Relaxed point defects in Ag2HgGeTe3S (Cm)

Each is one defect in a periodic cell, named by the atoms that it adds and removes. Nearby atoms may have rearranged, and its site needn't be the most stable one. Unless it was free, the lattice is the bulk crystal's, which may come from another functional.

Hg in place of one Ag atom (Ag11Ge6Hg7S6Te18, charge +1), relaxed in r2SCAN+rVV10:
48
Lattice="-4.2709 -8.7653 6.0591 4.2709 -8.7653 -6.0591 8.8581 -4.3827 6.0009" pbc="T T T"
Hg 5.88 -8.869 -2.922
S 4.152 -13.142 -1.612
Te 8.102 -13.174 -1.187
Te 3.758 -8.746 -1.136
Ag 4.4 -15.045 -0.062
Ag 8.694 -10.675 -0.115
Ag 4.373 -11.257 -0.032
Ag 0.005 -10.586 0.042
Ag 4.385 -6.254 -0.002
Hg 0.005 -15.566 0.068
Te 6.495 -15.504 1.632
Te 10.883 -15.17 1.568
Te 2.126 -11.127 1.645
Te 10.766 -11.109 1.626
Te 6.491 -10.802 1.624
Te 6.511 -6.732 1.638
Te 2.112 -6.416 1.63
Te 2.116 -2.371 1.628
Te 2.195 -15.239 1.719
Hg 10.445 -17.537 2.995
Hg 5.968 -13.142 3.043
Hg 5.891 -4.39 3.011
Hg 1.643 -8.761 3.07
Hg 10.403 -8.708 3.095
Ge 6.144 -17.561 3.203
Ge 10.554 -13.187 3.226
Ge 6.162 -8.769 3.23
Ge 1.757 -4.395 3.245
Ge 1.766 -13.132 3.263
S 4.282 -17.523 4.42
S -0.113 -13.157 4.45
S 8.656 -13.158 4.38
S 4.279 -8.764 4.417
Te 8.278 -17.452 4.8
Te 3.85 -13.162 4.873
Te -0.482 -8.777 4.896
Te 8.245 -8.776 4.863
Ag 4.476 -15.645 6.01
Ag 0.106 -11.268 6.035
Ag 8.857 -11.285 5.977
Ag 4.477 -10.664 5.974
Ag 4.47 -6.894 6.011
Ag 8.859 -6.276 5.96
Te 6.599 -11.127 7.632
Te 6.592 -15.166 7.662
Te 2.242 -10.83 7.675
Ge 6.311 -13.129 9.274
S 4.403 -13.118 10.468

Hg in place of one Ge atom (Ag12Ge5Hg7S6Te18, charge -2), loosely relaxed in r2SCAN+rVV10:
48
Lattice="-4.2709 -8.7653 6.0591 4.2709 -8.7653 -6.0591 8.8581 -4.3827 6.0009" pbc="T T T"
Hg 6.182 -8.781 -2.64
S 4.167 -13.067 -1.687
Te 8.16 -13.154 -1.251
Te 3.765 -8.779 -1.183
Ag 4.303 -14.944 -0.099
Ag 0.066 -15.68 -0.038
Ag 4.341 -11.259 0.001
Ag 0.045 -10.625 -0.048
Ag 4.354 -6.286 -0.024
Ag 8.695 -10.78 0.057
Te 6.439 -15.489 1.484
Te 10.907 -15.178 1.561
Te 10.916 -11.154 1.564
Te 2.118 -2.281 1.643
Te 2.141 -15.272 1.691
Te 2.111 -11.098 1.712
Te 6.446 -10.815 1.694
Te 6.448 -6.732 1.679
Te 2.101 -6.413 1.653
Hg 5.888 -13.269 2.92
Hg 10.363 -8.781 2.945
Hg 5.918 -4.271 2.904
Hg 10.371 -17.512 3.055
Ge 1.784 -13.208 3.231
Ge 10.562 -13.168 3.195
Hg 1.68 -8.747 3.169
Ge 1.8 -4.328 3.215
Hg 6.054 -17.556 3.32
Ge 6.139 -8.767 3.256
S 8.663 -13.145 4.347
S -0.131 -13.222 4.376
S 4.291 -8.754 4.494
S 4.027 -17.544 4.776
Te 3.873 -13.126 4.834
Te 8.276 -8.748 4.823
Te 8.406 -17.537 4.925
Te -0.516 -8.753 4.911
Ag 8.871 -11.274 5.947
Ag 0.034 -11.328 5.95
Ag 4.502 -10.67 6.04
Ag 4.466 -6.836 6.044
Ag 8.883 -6.222 5.954
Ag 4.422 -15.517 6.086
Te 2.184 -10.814 7.519
Te 6.637 -15.167 7.618
Te 6.648 -11.108 7.646
Ge 6.296 -13.141 9.249
S 4.391 -13.138 10.391

Hg in place of one Ge atom (Ag12Ge5Hg7S6Te18, charge -1, atomic moments summing to 0.7 μB), relaxed in r2SCAN+rVV10:
48
Lattice="-4.2709 -8.7653 6.0591 4.2709 -8.7653 -6.0591 8.8581 -4.3827 6.0009" pbc="T T T"
Hg 6.131 -8.788 -2.681
S 4.157 -13.085 -1.674
Te 8.156 -13.125 -1.24
Te 3.759 -8.783 -1.173
Ag 4.329 -14.961 -0.094
Ag 0.09 -15.7 -0.015
Ag 4.342 -11.262 -0.01
Ag 0.059 -10.602 -0.034
Ag 4.347 -6.295 -0.034
Ag 8.696 -10.738 0.062
Te 6.464 -15.485 1.483
Te 10.903 -15.188 1.558
Te 10.918 -11.153 1.557
Te 2.094 -6.414 1.646
Te 2.118 -2.293 1.644
Te 2.159 -15.26 1.706
Te 2.122 -11.096 1.719
Te 6.444 -10.816 1.688
Te 6.446 -6.731 1.67
Hg 5.852 -13.258 2.931
Hg 10.359 -8.779 2.937
Hg 5.901 -4.279 2.902
Hg 10.367 -17.522 3.046
Ge 1.767 -13.194 3.248
Ge 10.561 -13.172 3.191
Hg 1.655 -8.741 3.154
Ge 1.783 -4.341 3.218
Ge 6.158 -8.765 3.266
Hg 6.122 -17.545 3.375
S 8.656 -13.155 4.335
S -0.146 -13.21 4.393
S 4.298 -8.749 4.482
S 4.024 -17.551 4.727
Te 8.29 -8.745 4.828
Te 3.861 -13.154 4.869
Te -0.522 -8.75 4.917
Te 8.438 -17.54 4.96
Ag 8.863 -11.282 5.933
Ag 0.048 -11.311 5.952
Ag 4.495 -10.683 6.005
Ag 4.473 -6.812 6.009
Ag 8.885 -6.208 5.956
Ag 4.431 -15.576 6.091
Te 2.191 -10.804 7.517
Te 6.639 -15.163 7.615
Te 6.635 -11.106 7.636
Ge 6.29 -13.135 9.249
S 4.382 -13.128 10.391

Ge in place of one S atom (Ag12Ge7Hg6S5Te18, charge -2), loosely relaxed in r2SCAN+rVV10:
48
Lattice="-4.2709 -8.7653 6.0591 4.2709 -8.7653 -6.0591 8.8581 -4.3827 6.0009" pbc="T T T"
Hg 6.515 -8.685 -2.464
S 4.159 -13.151 -1.638
Te 3.84 -8.826 -1.231
Ag 8.75 -11.082 -0.116
Ag 4.355 -6.342 -0.098
Ag 0.06 -1.842 -0.072
Ag 4.348 -11.277 0.003
Ag 4.288 -14.967 0.057
Te 10.92 -15.148 1.548
Te 6.471 -15.525 1.616
Te 2.015 -15.199 1.634
Te 10.839 -11.174 1.619
Te 2.043 -11.103 1.595
Te 6.513 -10.829 1.616
Te 6.468 -6.662 1.638
Te 2.08 -6.421 1.563
Te 2.083 -2.294 1.682
Hg 10.465 -17.506 2.995
Hg 5.953 -13.185 3.041
Hg 10.396 -8.769 2.959
Hg 1.568 -8.747 3.005
Hg 5.889 -4.283 3.024
Ge 1.715 -13.16 3.179
Ge 6.174 -8.756 3.178
Ge 1.743 -4.37 3.172
Ge 6.05 -17.518 3.308
Ge 10.575 -13.181 3.265
S 4.263 -8.782 4.321
S 8.622 -13.194 4.356
S -0.141 -13.145 4.427
Te 8.311 -17.556 4.731
Te 3.789 -12.904 4.801
Te 8.251 -8.728 4.807
Te 3.787 -4.668 4.823
Te -0.438 -8.744 4.946
Ge 4.355 -17.564 5.044
Ag 8.781 -20.031 5.947
Ag 4.389 -15.277 5.938
Ag 8.843 -11.251 5.856
Ag 8.749 -15.096 5.953
Ag 0.038 -11.306 6.098
Ag 4.524 -10.459 6.114
Ag 4.499 -7.134 6.138
Te 6.521 -15.134 7.635
Te 6.667 -11.13 7.641
Te 2.225 -10.748 7.666
Ge 6.347 -13.139 9.303
S 4.405 -13.135 10.393

Ge in place of one S atom (Ag12Ge7Hg6S5Te18, charge -1, atomic moments summing to 0.6 μB), loosely relaxed in r2SCAN+rVV10:
48
Lattice="-4.2709 -8.7653 6.0591 4.2709 -8.7653 -6.0591 8.8581 -4.3827 6.0009" pbc="T T T"
Hg 6.455 -8.746 -2.569
S 4.171 -13.174 -1.636
Te 8.131 -13.213 -1.254
Te 3.819 -8.833 -1.279
Ag 4.285 -6.359 -0.155
Ag 4.304 -11.269 -0.057
Ag 4.297 -14.968 0.077
Ag 8.722 -10.918 0.125
Te 10.869 -15.162 1.536
Te 6.498 -15.544 1.575
Te 2.014 -15.205 1.632
Te 2.079 -11.112 1.629
Te 10.929 -11.141 1.649
Te 6.415 -10.831 1.635
Te 6.367 -6.73 1.625
Te 2.097 -6.43 1.605
Te 2.057 -2.317 1.641
Hg 10.481 -17.519 2.994
Hg 6.037 -13.234 3.032
Hg 1.532 -8.761 3.022
Hg 10.408 -8.773 3.031
Hg 5.981 -4.311 2.978
Ge 1.742 -13.175 3.2
Ge 10.553 -13.187 3.227
Ge 6.159 -8.78 3.228
Ge 1.758 -4.365 3.182
Ge 6.091 -17.535 3.266
S 8.632 -13.159 4.372
S 4.257 -8.779 4.376
S -0.101 -13.122 4.458
Te 8.313 -17.533 4.731
Te 3.865 -13.094 4.796
Te 8.251 -8.733 4.829
Ge 4.29 -17.519 4.938
Te -0.499 -8.715 4.939
Ag 8.817 -20.005 5.897
Ag 8.827 -15.081 5.926
Ag 8.84 -11.244 5.918
Ag 8.862 -6.211 5.944
Ag 4.484 -10.62 5.992
Ag 4.47 -6.936 5.99
Ag 0.036 -11.243 6.076
Ag 4.414 -15.371 6.212
Te 6.613 -11.134 7.62
Te 2.236 -10.758 7.629
Te 6.648 -15.161 7.698
Ge 6.31 -13.125 9.289
S 4.374 -13.139 10.388

Ge in place of one Te atom (Ag12Ge7Hg6S6Te17, charge -2), relaxed in r2SCAN+rVV10:
48
Lattice="-4.2709 -8.7653 6.0591 4.2709 -8.7653 -6.0591 8.8581 -4.3827 6.0009" pbc="T T T"
Hg 1.873 -13.298 -2.651
S 4.373 -13.137 -1.514
Te 8.237 -13.095 -1.264
Te 3.758 -8.702 -1.299
Ag 8.589 -10.443 -0.256
Ag 4.416 -11.106 -0.073
Ag 4.319 -15.124 -0.004
Ag 4.289 -6.227 -0.045
Ag -0.031 -16.317 0.14
Ag 0.203 -10.675 0.121
Ag -0.014 -1.972 0.079
Ge 2.129 -14.786 1.213
Te 10.724 -11.246 1.463
Te 6.457 -6.719 1.586
Te 2.006 -6.338 1.576
Te 6.364 -15.613 1.7
Te 10.835 -15.364 1.692
Te 6.527 -10.789 1.664
Te 2.124 -2.191 1.744
Te 2.296 -10.929 1.821
Hg 1.315 -16.89 2.619
Hg 5.977 -4.235 2.808
Hg 5.842 -13.217 2.921
Hg 10.593 -8.863 3.035
Ge 1.745 -13.17 3.104
Ge 10.494 -13.247 3.191
Hg 1.724 -8.579 3.2
Ge 1.881 -4.296 3.2
Ge 6.194 -8.728 3.255
Ge 6.042 -17.41 3.785
S 3.792 -17.37 4.208
S 8.625 -13.348 4.39
S -0.11 -13.079 4.427
S 4.357 -8.659 4.522
Te 3.781 -13.165 4.826
Te -0.522 -8.813 4.848
Te 8.355 -8.843 4.791
Te 9.123 -17.974 5.595
Ag 4.418 -15.713 5.946
Ag 8.679 -11.41 5.956
Ag 4.286 -10.678 5.964
Ag 0.108 -11.279 6.148
Ag 4.362 -6.741 6.144
Te 6.634 -15.309 7.489
Te 6.463 -11.159 7.626
Te 2.181 -10.546 7.8
Ge 6.311 -13.274 9.15
S 4.394 -13.447 10.267

Ge in place of one Ag atom (Ag11Ge7Hg6S6Te18, charge +3), relaxed in r2SCAN+rVV10:
48
Lattice="-4.2709 -8.7653 6.0591 4.2709 -8.7653 -6.0591 8.8581 -4.3827 6.0009" pbc="T T T"
Hg 5.875 -9.074 -2.838
S 4.135 -13.152 -1.504
Te 7.999 -13.259 -1.18
Te 3.792 -8.654 -1.086
Ag 8.676 -10.769 -0.216
Ag 4.292 -15.114 0.019
Ag 4.433 -11.173 -0.045
Ag 0.042 -10.345 0.072
Ag 4.379 -6.156 0.139
Te 10.844 -15.208 1.542
Te 10.787 -11.1 1.502
Te 2.142 -11.141 1.591
Te 6.556 -10.79 1.618
Te 2.031 -6.442 1.614
Te 2.059 -2.446 1.595
Te 6.462 -15.547 1.676
Te 1.993 -15.302 1.654
Te 6.561 -6.719 1.661
Hg 5.686 -4.392 2.935
Hg 5.897 -13.109 2.978
Hg 10.664 -17.54 3.073
Hg 1.765 -8.792 3.081
Hg 10.541 -8.601 3.129
Ge 6.12 -17.635 3.201
Ge 10.658 -13.24 3.217
Ge 1.686 -13.105 3.221
Ge 6.201 -8.76 3.229
Ge 1.679 -4.446 3.247
S 8.702 -13.099 4.259
S 4.262 -17.548 4.415
S 4.317 -8.803 4.419
S -0.155 -13.166 4.46
Te 8.369 -17.482 4.846
Te 3.776 -13.3 4.796
Te 8.336 -8.717 4.811
Te -0.365 -8.834 4.906
Ag 4.46 -10.823 5.814
Ag 8.798 -11.262 5.922
Ag 8.796 -6.18 5.945
Ag 4.518 -15.721 6.04
Ag 4.393 -6.963 6.043
Ge 8.734 -19.815 6.08
Ag 0.125 -11.335 6.129
Te 6.554 -11.08 7.578
Te 6.595 -15.054 7.655
Te 2.316 -10.878 7.683
Ge 6.435 -13.004 9.315
S 4.505 -12.846 10.67

Ge in place of one Ag atom (Ag11Ge7Hg6S6Te18, charge +1), loosely relaxed in r2SCAN+rVV10:
48
Lattice="-4.2709 -8.7653 6.0591 4.2709 -8.7653 -6.0591 8.8581 -4.3827 6.0009" pbc="T T T"
Hg 5.762 -8.591 -3.101
S 4.053 -13.1 -1.561
Te 7.97 -13.091 -1.157
Te 3.757 -8.77 -1.136
Ag 4.503 -11.241 0.01
Ag 8.921 -10.613 0.004
Ag 4.356 -6.28 -0.006
Ag 4.078 -14.947 0.12
Ag 0.139 -10.532 0.133
Ag -0.051 -1.924 0.169
Te 6.375 -15.501 1.546
Te 1.702 -15.025 1.473
Te 6.587 -6.817 1.548
Te 10.747 -15.167 1.592
Te 6.617 -10.788 1.634
Te 2.053 -6.342 1.619
Te 2.257 -11.089 1.702
Te 11.036 -11.103 1.683
Te 2.134 -2.272 1.738
Hg 5.353 -4.655 2.73
Hg 6.034 -13.135 3.038
Hg 10.377 -17.499 3.09
Hg 1.753 -8.715 3.073
Ge 6.131 -17.448 3.234
Ge 10.537 -13.145 3.242
Hg 10.597 -8.756 3.187
Ge 1.824 -13.145 3.256
Ge 6.25 -8.774 3.258
Ge 1.632 -4.337 3.274
S 4.263 -17.547 4.418
S 8.635 -13.214 4.405
S 4.359 -8.772 4.431
S -0.008 -13.073 4.551
Ge 7.272 -20.301 4.677
Te 8.221 -17.644 4.929
Te 3.923 -13.195 4.859
Te -0.314 -8.732 4.943
Te 8.344 -8.738 4.862
Ag 8.806 -11.283 5.945
Ag 4.61 -15.664 5.977
Ag 4.469 -10.706 5.974
Ag 4.366 -6.836 5.953
Ag 0.188 -11.215 6.187
Te 6.691 -15.206 7.669
Te 6.609 -11.083 7.678
Te 2.346 -10.882 7.893
Ge 6.516 -13.14 9.269
S 4.66 -13.194 10.569

Ge in place of one Ag atom (Ag11Ge7Hg6S6Te18, charge +2, atomic moments summing to 0.7 μB), relaxed in r2SCAN+rVV10:
48
Lattice="-4.2709 -8.7653 6.0591 4.2709 -8.7653 -6.0591 8.8581 -4.3827 6.0009" pbc="T T T"
Hg 5.87 -8.948 -2.879
S 4.112 -13.125 -1.554
Te 8.024 -13.233 -1.175
Te 3.77 -8.685 -1.095
Ag 8.743 -10.764 -0.147
Ag 4.266 -15.079 -0.04
Ag 4.436 -11.196 -0.04
Ag 0.074 -10.421 0.053
Ag 4.38 -6.18 0.083
Te 6.423 -15.534 1.631
Te 10.867 -15.19 1.555
Te 2.164 -11.137 1.631
Te 10.835 -11.07 1.582
Te 6.551 -10.8 1.624
Te 6.544 -6.73 1.647
Te 2.062 -6.423 1.626
Te 2.085 -2.401 1.632
Te 2.063 -15.25 1.72
Hg 5.702 -4.4 2.928
Hg 5.909 -13.129 2.994
Hg 10.504 -17.529 3.053
Hg 1.721 -8.779 3.082
Hg 10.48 -8.615 3.138
Ge 6.12 -17.59 3.212
Ge 10.624 -13.202 3.212
Ge 6.184 -8.766 3.23
Ge 1.726 -13.109 3.267
Ge 1.689 -4.42 3.256
S 8.681 -13.126 4.282
S 4.263 -17.573 4.43
S 4.301 -8.781 4.422
S -0.135 -13.125 4.484
Te 8.294 -8.755 4.838
Te 8.3 -17.432 4.855
Te 3.82 -13.214 4.857
Te -0.423 -8.821 4.893
Ag 8.835 -11.287 5.932
Ag 4.512 -10.737 5.9
Ge 8.76 -19.93 5.984
Ag 4.484 -15.686 5.994
Ag 8.842 -6.227 5.956
Ag 0.148 -11.287 6.145
Ag 4.414 -6.945 6.065
Te 6.618 -15.135 7.595
Te 6.606 -11.095 7.626
Te 2.325 -10.855 7.715
Ge 6.394 -13.118 9.253
S 4.464 -13.087 10.458
